Relaxed structures from a DFT study of these cases:
- Ge on Ga's site with added H near the interface of amorphous Al2O3 on amorphous InGa3Zn2O8
- Ge on Ga's site near the interface of amorphous Al2O3 on amorphous InGa3Zn2O8

They can include metastable forms and reference structures, such as a clean host or a free molecule. Learned potentials proposed many of the starting structures, and made any amorphous part.

A periodic cell (Al52Ga29GeIn10O158Zn20, net moment 1 μB), relaxed in HSE06:
270
Lattice="11 0 0 0 11 0 0 0 25.3497" pbc="T T T"
Ga 8.37 3.933 0.201
O 7.856 9.364 0.206
O 0.276 9.894 0.256
In 2.53 3.897 0.391
Zn 7.525 0.313 0.701
Zn 3.583 0.69 0.676
O 5.601 7.181 0.672
Ga 9.575 9.089 0.906
Ga 5.54 5.237 0.95
Ga 3.441 7.33 0.979
O 3.682 5.461 1.115
O 8.935 5.492 1.121
O 5.775 3.196 1.189
In 10.969 6.19 1.232
O 1.511 7.713 1.169
O 8.998 2.854 1.564
Zn 10.948 2.878 1.638
O 0.338 0.987 1.716
O 2.96 2.313 1.674
O 3.272 10.125 1.742
Zn 1.427 9.696 1.877
O 8.967 10.547 2.119
O 6.272 0.383 2.2
O 0.726 4.489 2.341
O 9.861 7.807 2.307
Ga 6.036 2.129 2.622
Zn 8.286 6.428 2.735
O 3.926 7.814 2.749
O 5.976 5.532 2.788
Ga 10.272 0.397 3.113
O 7.231 8.016 3.083
Zn 8.728 3.678 3.243
Ga 5.603 7.306 3.343
Ga 2.813 2.045 3.463
Ga 3.836 9.902 3.454
In 7.272 10.021 3.462
O 0.359 9.854 3.579
O 7.282 2.51 3.921
O 4.639 2.581 3.865
Zn 4.747 4.617 3.915
O 0.92 6.747 3.882
Ga 10.683 8.1 3.947
O 2.86 0.381 4.14
Ga 1.233 4.839 4.08
O 9.993 1.862 4.25
O 8.721 5.258 4.261
Zn 2.773 7.154 4.275
O 5.403 9.755 4.383
O 1.739 2.979 4.582
O 3.076 5.238 4.682
O 8.606 10.71 4.926
O 2.936 8.93 5.003
Zn 1.578 10.353 5.106
Ga 8.287 1.554 5.181
O 5.138 7.227 5.17
Ga 5.444 2.503 5.578
O 5.89 4.307 5.641
O 10.003 8.057 5.624
Zn 10.715 2.902 5.844
O 0.492 4.724 5.823
Ga 4.581 8.855 5.959
O 6.614 1.192 6.079
In 7.832 4.962 6.139
O 8.742 2.885 6.478
In 2.418 3.915 6.535
Zn 4.809 5.889 6.462
Zn 10.703 6.367 6.559
In 9.105 9.623 6.686
O 0.583 10.325 6.711
O 4.024 2.486 6.765
O 4.504 10.444 6.981
O 7.077 9.222 7.215
Ga 6.272 10.859 7.33
O 0.952 2.505 7.454
O 9.12 5.79 7.45
O 1.256 7.096 7.493
Zn 1.513 0.645 7.751
O 3.611 5.128 7.788
O 6.267 6.043 7.756
O 4.196 8.049 7.792
Ga 0.823 8.797 7.806
O 8.877 0.3 8.068
Ga 4.426 1.942 8.469
In 8.029 2.227 8.47
O 10.076 8.912 8.506
O 6.107 1.173 8.684
Zn 2.798 6.735 8.678
In 6.193 7.901 8.744
Ga 3.843 9.79 8.663
O 3.137 0.744 8.902
Ga 5.433 4.848 8.983
O 2.029 9.506 8.953
O 7.1 3.987 9.12
Ga 0.363 2.747 9.225
Zn 8.757 5.098 9.185
O 9.64 3.234 9.525
O 0.261 0.891 9.732
O 4.48 3.318 9.689
O 5.436 9.704 9.651
Ga 9.607 10.932 9.77
O 1.597 3.978 9.874
Ga 9.44 7.953 9.933
O 4.816 6.307 10.108
O 7.703 7.441 10.062
Zn 1.919 0.046 10.376
O 9.934 6.246 10.404
Zn 6.299 0.234 10.552
O 8.216 0.986 10.565
O 2.03 6.905 10.626
Ga 3.07 3.379 10.845
O 9.813 9.482 11.025
In 0.637 5.414 11.153
O 2.96 9.798 11.381
O 2.476 1.794 11.579
In 9.13 2.555 11.665
Zn 7.941 6.278 11.72
Ge 4.511 6.331 11.836
Ga 2.17 8.266 11.868
O 10.959 3.521 12.003
O 5.347 0.993 12.087
O 3.683 4.714 12.082
O 8.222 4.424 12.183
Zn 3.693 0.153 12.545
O 6.086 6.766 12.486
Ga 1.097 1.546 12.843
O 10.318 1.081 12.866
O 3.56 7.415 12.916
Ga 9.867 9.089 12.86
O 8.51 7.802 12.981
O 0.651 8.302 13.02
O 0.602 5.627 13.28
Ga 6.217 1.821 13.432
O 1.995 0.076 13.545
O 8.053 2.08 13.649
Ga 6.795 8.199 13.602
O 6.022 3.63 13.71
Al 0.064 4.032 13.715
Zn 4.161 4.082 13.83
O 6.593 9.988 13.808
Al 7.845 4.053 13.862
O 1.318 2.856 14.087
Al 0.71 7.027 14.285
O 9.729 9.991 14.454
Ga 9.469 0.919 14.603
O 9.562 4.009 14.63
O 7.527 5.577 14.819
Al 3.787 7.467 14.892
O 4.25 5.679 15.037
O 5.548 1.323 15.141
O 5.803 7.579 15.108
O 3.413 9.271 15.08
O 2.131 6.745 15.223
Al 2.051 10.458 15.165
Al 6.516 10.809 15.338
O 10.364 7.252 15.361
O 3.342 3.402 15.522
Al 5.918 5.754 15.656
Al 8.805 6.46 15.762
O 8.104 0.342 15.93
O 10.58 1.885 15.904
Al 1.477 2.491 15.861
Al 2.583 5.094 15.892
Al 9.995 8.972 15.965
O 0.725 9.631 16.041
O 2.333 0.947 16.055
O 0.899 4.264 16.119
O 8.307 8.187 16.094
Al 4.843 2.661 16.192
Al 9.882 3.541 16.416
O 5.874 4.093 16.505
O 5.788 9.765 16.529
Al 4.12 9.346 16.736
Al 6.651 8.189 16.766
O 8.172 2.84 16.969
O 9.05 5.152 16.955
O 4.082 7.625 16.973
O 6.747 6.354 17.194
Al 7.394 4.38 17.388
Al 8.059 1.181 17.497
O 2.716 5.299 17.625
O 2.955 10.181 17.625
O 4.402 1.915 17.679
O 1.64 2.516 17.812
Al 1.21 9.606 17.775
Al 2.772 1.006 17.931
O 10.277 9.098 18.092
O 10.404 3.445 18.227
Al 1.265 4.33 18.24
Al 2.95 6.966 18.157
O 1.49 7.942 18.231
O 6.632 0.583 18.341
O 9.47 0.801 18.486
O 6.941 8.508 18.487
O 0.988 0.184 18.596
Al 0.028 1.79 18.561
O 0.21 5.724 18.566
Al 9.569 5.044 18.964
Al 7.346 6.805 18.956
Al 10.846 7.416 18.955
O 7.603 4.763 19.1
O 9.091 6.848 19.088
Al 5.234 1.516 19.224
Al 9.57 10.237 19.342
Al 6.474 10.027 19.425
O 4.801 9.335 19.62
O 3.495 0.898 19.674
O 3.565 6.796 19.776
O 1.958 4.248 20.031
O 6.059 2.881 20.132
O 6.052 6.417 20.103
O 8.079 10.084 20.22
O 0.57 1.873 20.27
Al 1.087 0.13 20.485
Al 6.226 4.672 20.531
O 5.815 0.433 20.631
Al 5 7.819 20.625
O 2.189 9.716 20.582
O 9.88 4.69 20.684
O 0.283 7.473 20.67
Al 3.866 10.429 20.682
Al 3.028 5.474 20.792
O 10.544 10.3 20.773
Al 1.406 3.041 21.218
O 4.451 4.571 21.367
Al 6.669 1.79 21.485
Al 0.149 5.807 21.538
Al 1.821 8.132 21.527
O 6.357 8.618 21.537
O 1.911 6.245 21.913
O 3.692 8.222 21.87
Al 7.714 9.581 21.883
O 8.34 2.34 21.965
O 7.269 4.864 22.03
Al 8.95 4.201 22.136
O 2.769 2.434 22.233
O 1.106 0.369 22.278
O 0.534 3.995 22.384
O 4.004 10.927 22.477
Al 4.216 3.366 22.643
Al 10.721 10.161 22.59
O 9.19 9.051 22.715
O 7.201 0.105 22.838
O 5.705 2.433 22.836
O 9.882 6.024 22.77
Al 2.571 0.816 23.036
O 0.903 8.803 23.028
Al 6.65 5.767 23.431
O 5.087 6.403 23.372
Al 8.536 1.369 23.462
Al 9.334 7.466 23.538
Al 4.291 7.917 23.471
Al 5.466 10.817 23.512
O 10.031 0.476 23.861
O 9.33 3.752 23.92
O 7.657 7.113 24.01
Al 0.095 3.972 24.051
O 5.473 9.147 24.107
O 4.106 3.476 24.399
O 2.966 8.023 24.628
O 2.158 0.555 24.689
Al 5.763 2.591 24.761
O 6.693 4.587 24.815
Al 1.129 8.384 24.773
O 5.173 0.859 24.902
O 7.577 1.91 24.856
O 0.574 2.595 25.046
O 0.966 5.152 25.007
O 10.34 7.704 24.98
Al 6.653 8.192 25.037
Al 0.444 0.752 25.204

A periodic cell (Al52Ga29GeHIn10O158Zn20), relaxed in r2SCAN:
271
Lattice="11 0 0 0 11 0 0 0 25.3497" pbc="T T T"
Ga 8.363 3.894 0.231
O 7.856 9.372 0.225
O 0.278 9.901 0.28
In 2.51 3.89 0.432
Zn 7.553 0.332 0.715
Zn 3.61 0.665 0.681
O 5.619 7.181 0.756
Ga 9.575 9.084 0.92
Ga 5.536 5.224 0.97
Ga 3.419 7.325 1.008
O 5.78 3.184 1.212
O 3.676 5.457 1.161
O 8.935 5.45 1.17
In 10.966 6.184 1.246
O 1.5 7.719 1.198
O 8.965 2.806 1.619
O 2.982 2.277 1.678
Zn 10.91 2.864 1.687
O 3.269 10.097 1.73
O 0.347 0.982 1.766
Zn 1.418 9.695 1.909
O 8.962 10.547 2.134
O 6.252 0.349 2.176
O 0.766 4.457 2.322
O 9.839 7.788 2.316
Ga 6.001 2.088 2.63
O 5.973 5.486 2.821
Zn 8.28 6.379 2.781
O 3.899 7.799 2.786
O 7.239 7.971 3.134
Ga 10.263 0.375 3.155
Zn 8.67 3.638 3.292
Ga 5.593 7.27 3.335
Ga 2.781 1.994 3.457
Ga 3.808 9.85 3.456
In 7.254 9.994 3.455
O 0.341 9.818 3.601
O 4.606 2.526 3.876
Zn 4.725 4.563 3.915
O 0.903 6.707 3.872
O 7.232 2.441 3.965
Ga 10.662 8.062 3.96
O 2.81 0.328 4.138
Ga 1.219 4.803 4.081
O 9.953 1.841 4.284
O 8.686 5.205 4.321
Zn 2.749 7.126 4.322
O 5.384 9.749 4.381
O 1.709 2.938 4.571
O 3.061 5.202 4.695
O 8.603 10.663 4.929
O 2.916 8.9 5.036
Zn 1.556 10.32 5.145
Ga 8.25 1.494 5.231
O 5.126 7.205 5.172
Ga 5.438 2.429 5.58
O 9.944 7.965 5.618
O 5.845 4.248 5.652
O 0.457 4.677 5.822
Zn 10.651 2.881 5.853
Ga 4.597 8.842 5.966
O 6.595 1.123 6.143
In 7.755 4.942 6.217
Zn 4.732 5.853 6.419
O 8.706 2.835 6.519
In 2.379 3.84 6.53
Zn 10.64 6.292 6.581
O 3.988 2.43 6.742
In 9.035 9.539 6.681
O 0.442 10.257 6.669
O 4.471 10.432 6.971
O 6.995 9.13 7.169
O 0.894 2.422 7.421
O 1.249 7.033 7.409
Ga 6.241 10.79 7.442
O 9.09 5.722 7.516
O 6.205 6.008 7.711
Zn 1.4 0.535 7.761
O 3.569 5.08 7.759
O 4.134 8.022 7.802
Ga 0.735 8.705 7.758
O 8.732 0.205 8.094
Ga 4.361 1.904 8.456
In 7.967 2.2 8.507
O 9.994 8.78 8.465
Ga 3.765 9.771 8.638
O 6.049 1.183 8.719
Zn 2.755 6.688 8.666
In 6.121 7.84 8.761
O 3.068 0.71 8.869
Ga 5.349 4.809 8.946
O 1.922 9.523 8.853
O 7.031 3.978 9.083
Ga 0.292 2.707 9.181
Zn 8.66 5.101 9.296
O 9.587 3.204 9.541
O 5.444 9.742 9.526
O 0.174 0.839 9.665
O 4.408 3.286 9.669
O 1.53 3.933 9.794
Ga 9.508 10.909 9.79
Ga 9.363 7.884 9.946
O 4.694 6.276 10.038
O 7.626 7.321 10.082
Zn 1.833 0.019 10.351
O 9.925 6.208 10.382
O 1.934 6.876 10.53
Zn 6.229 0.226 10.571
O 8.152 0.989 10.578
Ga 2.973 3.31 10.807
O 9.737 9.452 10.979
In 0.599 5.349 11.164
O 2.941 9.75 11.248
O 2.408 1.695 11.466
In 9.155 2.54 11.706
Ge 4.421 6.17 11.788
Ga 2.127 8.23 11.771
Zn 7.728 6.283 11.876
O 5.289 0.942 12.092
O 0.008 3.478 12.063
O 3.458 4.622 12.062
O 8.251 4.405 12.16
H 5.73 8.781 12.168
Zn 3.649 0.089 12.481
O 5.92 6.069 12.575
O 10.31 0.98 12.779
Ga 1.062 1.511 12.773
O 3.509 7.371 12.801
Ga 9.817 9.111 12.841
O 0.609 8.312 12.93
O 8.354 7.935 12.967
O 0.62 5.637 13.258
Ga 6.65 8.681 13.415
O 1.973 0.018 13.471
Ga 6.291 1.536 13.514
O 8.119 2.024 13.686
O 6.064 3.419 13.69
Zn 4.298 4.063 13.746
Al 0.178 4.042 13.844
Al 7.833 3.996 13.833
O 1.401 2.759 14.019
O 6.795 10.467 13.967
Al 0.723 7.062 14.226
O 9.749 10.017 14.438
Ga 9.493 0.924 14.607
O 9.565 3.98 14.593
Al 3.82 7.503 14.72
O 7.56 5.566 14.767
O 4.265 5.718 14.942
O 5.823 7.712 14.954
O 3.436 9.297 15.015
Al 2.065 10.481 15.117
O 2.161 6.827 15.16
O 5.598 1.395 15.315
O 10.377 7.304 15.296
O 3.355 3.453 15.493
Al 5.944 5.851 15.517
Al 6.61 10.98 15.615
Al 8.812 6.515 15.686
Al 1.56 2.522 15.796
O 0.887 4.317 15.812
Al 2.6 5.151 15.795
O 10.626 1.911 15.901
Al 10.007 9.019 15.945
O 2.383 0.96 16.024
O 0.747 9.67 16.027
O 8.26 0.356 16.102
O 8.341 8.238 16.09
Al 4.858 2.767 16.203
Al 9.898 3.585 16.367
O 5.879 4.201 16.454
O 5.791 9.791 16.558
Al 6.673 8.233 16.713
Al 4.124 9.343 16.675
O 9.092 5.223 16.912
O 8.192 2.921 16.974
O 4.138 7.636 16.962
O 6.771 6.425 17.11
Al 7.404 4.486 17.317
Al 8.135 1.295 17.585
O 2.674 5.328 17.551
O 3.007 10.204 17.614
O 4.402 2.033 17.706
O 1.676 2.598 17.747
Al 1.246 9.65 17.757
Al 2.811 1.046 17.9
Al 2.978 6.987 18.118
O 10.314 9.162 18.111
O 10.462 3.509 18.179
O 1.521 7.98 18.21
O 6.648 0.654 18.312
Al 1.32 4.367 18.323
Al 0.078 1.842 18.527
O 6.97 8.563 18.453
O 1.043 0.243 18.568
O 9.507 0.889 18.595
O 0.254 5.765 18.59
Al 9.588 5.096 18.925
Al 7.371 6.864 18.912
Al 10.876 7.473 18.942
O 7.616 4.838 19.048
O 9.12 6.903 19.066
Al 5.244 1.598 19.224
Al 6.496 10.088 19.364
Al 9.579 10.273 19.362
O 3.515 0.945 19.668
O 4.853 9.374 19.667
O 3.576 6.815 19.753
O 6.091 2.948 20.132
O 2.008 4.265 20.054
O 6.08 6.475 20.078
O 0.619 1.922 20.242
O 8.072 10.092 20.228
Al 1.115 0.174 20.474
Al 6.264 4.736 20.512
O 5.842 0.499 20.619
Al 5.025 7.851 20.642
O 2.224 9.756 20.59
O 9.887 4.726 20.656
O 0.297 7.532 20.667
Al 3.898 10.491 20.677
Al 3.053 5.521 20.807
O 10.569 10.341 20.78
Al 1.425 3.062 21.245
O 4.481 4.632 21.388
Al 6.679 1.854 21.488
Al 0.139 5.859 21.513
Al 1.836 8.168 21.531
O 6.356 8.588 21.648
O 1.898 6.259 21.913
O 3.698 8.19 21.888
Al 7.715 9.583 21.895
O 8.36 2.359 21.982
O 7.294 4.9 22.028
Al 8.987 4.237 22.142
O 1.128 0.419 22.275
O 2.797 2.473 22.257
O 0.497 3.986 22.392
O 4.028 10.943 22.484
Al 10.742 10.193 22.593
Al 4.233 3.428 22.669
O 9.206 9.069 22.72
O 5.724 2.489 22.849
O 9.875 6.053 22.75
O 7.208 0.103 22.866
O 0.925 8.84 23.041
Al 2.596 0.843 23.05
Al 8.539 1.361 23.466
Al 6.667 5.765 23.453
O 5.09 6.385 23.464
Al 9.328 7.483 23.546
Al 4.294 7.904 23.495
Al 5.48 10.797 23.535
O 10.048 0.488 23.877
O 9.331 3.796 23.951
Al 0.097 3.977 24.073
O 7.665 7.11 24.056
O 5.452 9.141 24.169
O 4.107 3.498 24.432
O 2.959 8.006 24.646
O 2.166 0.566 24.703
Al 5.765 2.609 24.771
O 6.694 4.573 24.835
Al 1.132 8.389 24.785
O 5.181 0.873 24.901
O 7.595 1.925 24.87
O 0.974 5.176 25.003
O 10.343 7.705 24.988
O 0.563 2.604 25.091
Al 6.649 8.186 25.08
Al 0.454 0.756 25.235

A periodic cell (Al52Ga29GeHIn10O158Zn20), relaxed in r2SCAN:
271
Lattice="11 0 0 0 11 0 0 0 25.3497" pbc="T T T"
Ga 8.35 3.884 0.233
O 7.852 9.364 0.225
O 0.269 9.891 0.276
In 2.499 3.886 0.44
Zn 7.552 0.318 0.712
Zn 3.594 0.658 0.676
O 5.603 7.184 0.754
Ga 9.572 9.072 0.921
Ga 5.527 5.221 0.968
Ga 3.415 7.326 1.008
O 5.775 3.172 1.213
O 8.936 5.439 1.169
O 3.669 5.455 1.159
In 10.966 6.171 1.248
O 1.494 7.712 1.196
O 8.962 2.794 1.615
O 2.98 2.269 1.677
Zn 10.907 2.846 1.692
O 3.285 10.075 1.713
O 0.35 0.966 1.757
Zn 1.43 9.696 1.891
O 8.97 10.532 2.136
O 6.261 0.325 2.181
O 0.778 4.437 2.318
O 9.846 7.776 2.318
Ga 6.02 2.068 2.621
O 5.986 5.483 2.811
Zn 8.285 6.372 2.778
O 3.903 7.793 2.79
O 7.245 7.963 3.132
Ga 10.278 0.354 3.153
Zn 8.68 3.636 3.285
Ga 5.599 7.263 3.334
Ga 3.832 9.823 3.44
Ga 2.808 1.98 3.456
In 7.275 9.983 3.472
O 0.37 9.81 3.592
O 4.632 2.503 3.873
Zn 4.766 4.54 3.92
O 0.928 6.689 3.868
Ga 10.695 8.054 3.945
O 7.26 2.414 3.952
O 2.848 0.307 4.117
Ga 1.25 4.78 4.072
O 9.996 1.832 4.269
O 8.708 5.201 4.312
Zn 2.771 7.104 4.342
O 5.4 9.726 4.386
O 1.735 2.909 4.581
O 3.089 5.175 4.676
O 8.657 10.647 4.927
O 2.931 8.884 5.046
Zn 1.587 10.321 5.127
Ga 8.299 1.481 5.21
O 5.123 7.184 5.169
Ga 5.483 2.4 5.571
O 5.889 4.214 5.632
O 10.006 7.98 5.613
O 0.508 4.668 5.817
Zn 10.717 2.865 5.851
Ga 4.605 8.82 5.968
O 6.644 1.089 6.127
In 7.809 4.944 6.219
Zn 4.791 5.819 6.426
O 8.773 2.814 6.493
In 2.438 3.844 6.524
Zn 10.73 6.316 6.545
O 4.035 2.406 6.74
In 9.105 9.539 6.699
O 0.541 10.289 6.69
O 4.502 10.4 6.988
O 7.068 9.128 7.182
O 1.341 7.055 7.371
Ga 6.273 10.763 7.434
O 0.973 2.441 7.456
O 9.201 5.714 7.481
O 6.338 5.963 7.616
Zn 1.512 0.563 7.758
O 3.613 5.08 7.763
O 4.205 7.991 7.836
Ga 0.85 8.729 7.753
O 8.883 0.195 8.121
O 10.116 8.767 8.44
Ga 4.428 1.892 8.456
In 8.081 2.149 8.463
O 6.126 1.172 8.694
Zn 2.794 6.679 8.657
Ga 3.842 9.746 8.68
In 6.189 7.778 8.752
O 3.139 0.709 8.9
Ga 5.544 4.732 8.915
O 2.01 9.514 8.899
O 7.21 3.935 9.015
Ga 0.422 2.738 9.232
Zn 8.857 5.05 9.23
O 9.692 3.191 9.537
O 5.524 9.741 9.542
O 0.268 0.884 9.745
O 4.527 3.274 9.652
O 1.625 4.007 9.833
Ga 9.606 10.947 9.843
Ga 9.496 7.912 9.922
O 5.16 6.124 10.015
O 7.746 7.462 10.052
Zn 1.908 0.059 10.377
O 9.985 6.214 10.403
Zn 6.297 0.25 10.559
O 8.211 1.012 10.576
O 1.985 6.965 10.56
Ga 3.132 3.473 10.824
H 4.262 8.025 10.92
O 9.847 9.472 10.992
In 0.702 5.42 11.201
O 2.961 9.844 11.349
O 2.493 1.861 11.517
Ge 4.504 6.68 11.629
In 9.146 2.614 11.679
Zn 7.841 6.319 11.698
Ga 2.197 8.29 11.885
O 5.329 1.038 12.048
O 3.639 4.906 11.95
O 10.984 3.563 12.064
O 8.181 4.474 12.13
Zn 3.663 0.235 12.517
O 6.055 6.856 12.502
O 10.295 1.08 12.797
Ga 1.07 1.604 12.751
Ga 9.866 9.111 12.851
O 8.502 7.84 12.963
O 0.64 8.351 13.004
O 3.425 7.425 13.053
O 0.673 5.672 13.308
Ga 6.182 1.889 13.399
O 1.964 0.115 13.485
O 8.029 2.132 13.615
Ga 6.777 8.253 13.587
O 5.987 3.697 13.682
Zn 4.162 4.314 13.699
Al 0.142 4.092 13.841
Al 7.824 4.12 13.827
O 6.584 10.048 13.777
O 1.355 2.824 14.038
Al 0.736 7.092 14.292
O 9.717 10.04 14.433
Ga 9.458 0.96 14.569
O 9.531 4.053 14.592
O 7.507 5.638 14.794
Al 3.737 7.527 14.876
O 5.524 1.38 15.105
O 4.219 5.744 15.06
O 5.792 7.645 15.114
O 3.394 9.342 15.093
Al 2.029 10.513 15.114
O 2.092 6.833 15.331
O 10.355 7.312 15.332
Al 6.493 10.869 15.308
O 3.317 3.471 15.475
Al 5.898 5.822 15.645
Al 8.8 6.516 15.726
Al 1.513 2.535 15.806
O 8.087 0.395 15.905
O 10.567 1.925 15.872
O 0.836 4.314 15.894
Al 2.551 5.145 15.868
O 2.339 0.98 16.037
Al 9.981 9.026 15.953
O 0.714 9.692 16.027
Al 4.816 2.737 16.136
O 8.295 8.241 16.083
Al 9.869 3.594 16.378
O 5.864 4.151 16.479
O 5.777 9.837 16.522
Al 6.632 8.248 16.747
Al 4.108 9.405 16.735
O 9.047 5.212 16.934
O 8.167 2.897 16.954
O 4.09 7.686 17.004
O 6.737 6.405 17.192
Al 7.381 4.44 17.369
Al 8.051 1.236 17.469
O 4.398 1.985 17.643
O 2.661 5.317 17.615
O 2.965 10.234 17.662
O 1.634 2.593 17.764
Al 1.213 9.659 17.759
Al 2.775 1.064 17.905
Al 2.932 6.999 18.143
O 10.264 9.149 18.088
O 10.413 3.499 18.197
O 1.479 7.994 18.231
O 6.624 0.648 18.329
Al 1.276 4.361 18.34
O 9.449 0.845 18.482
Al 0.014 1.831 18.532
O 6.938 8.574 18.471
O 0.983 0.241 18.579
O 0.212 5.763 18.587
Al 7.337 6.866 18.938
Al 9.555 5.09 18.951
Al 10.84 7.47 18.951
O 7.602 4.808 19.088
O 9.084 6.899 19.087
Al 5.226 1.597 19.198
Al 9.541 10.274 19.34
Al 6.466 10.1 19.385
O 3.491 0.981 19.659
O 4.816 9.381 19.657
O 3.54 6.823 19.773
O 6.051 2.943 20.128
O 1.965 4.264 20.07
O 6.045 6.468 20.094
O 0.559 1.92 20.248
O 8.048 10.108 20.233
Al 1.073 0.172 20.474
Al 6.232 4.728 20.528
O 5.797 0.495 20.62
Al 4.989 7.857 20.642
O 2.203 9.772 20.595
O 9.873 4.722 20.672
O 0.276 7.526 20.674
Al 3.877 10.518 20.668
Al 3.023 5.515 20.818
O 10.531 10.336 20.767
Al 1.387 3.051 21.25
O 4.45 4.623 21.394
Al 6.65 1.848 21.481
Al 0.123 5.853 21.531
Al 1.819 8.171 21.532
O 6.332 8.6 21.627
O 1.878 6.261 21.929
O 3.675 8.196 21.894
Al 7.695 9.583 21.894
O 8.332 2.356 21.977
O 7.27 4.893 22.036
Al 8.963 4.231 22.149
O 1.09 0.42 22.274
O 2.766 2.463 22.257
O 0.481 3.985 22.402
O 4.003 10.944 22.483
Al 10.712 10.186 22.589
Al 4.205 3.414 22.671
O 9.183 9.062 22.719
O 5.7 2.481 22.848
O 9.853 6.046 22.761
O 7.185 0.103 22.86
Al 2.565 0.833 23.046
O 0.904 8.841 23.038
Al 8.517 1.361 23.462
Al 6.646 5.763 23.458
O 5.072 6.384 23.461
Al 4.277 7.903 23.495
Al 5.457 10.797 23.531
Al 9.309 7.479 23.551
O 10.021 0.479 23.877
O 9.313 3.78 23.95
Al 0.079 3.966 24.08
O 7.645 7.109 24.056
O 5.44 9.139 24.162
O 4.09 3.489 24.435
O 2.945 8.006 24.645
O 2.149 0.553 24.7
Al 5.748 2.599 24.772
O 6.681 4.573 24.839
Al 1.119 8.383 24.782
O 5.167 0.866 24.902
O 7.577 1.918 24.871
O 0.962 5.165 25.004
O 10.331 7.696 24.988
O 0.548 2.593 25.091
Al 6.635 8.189 25.081
Al 0.438 0.746 25.231
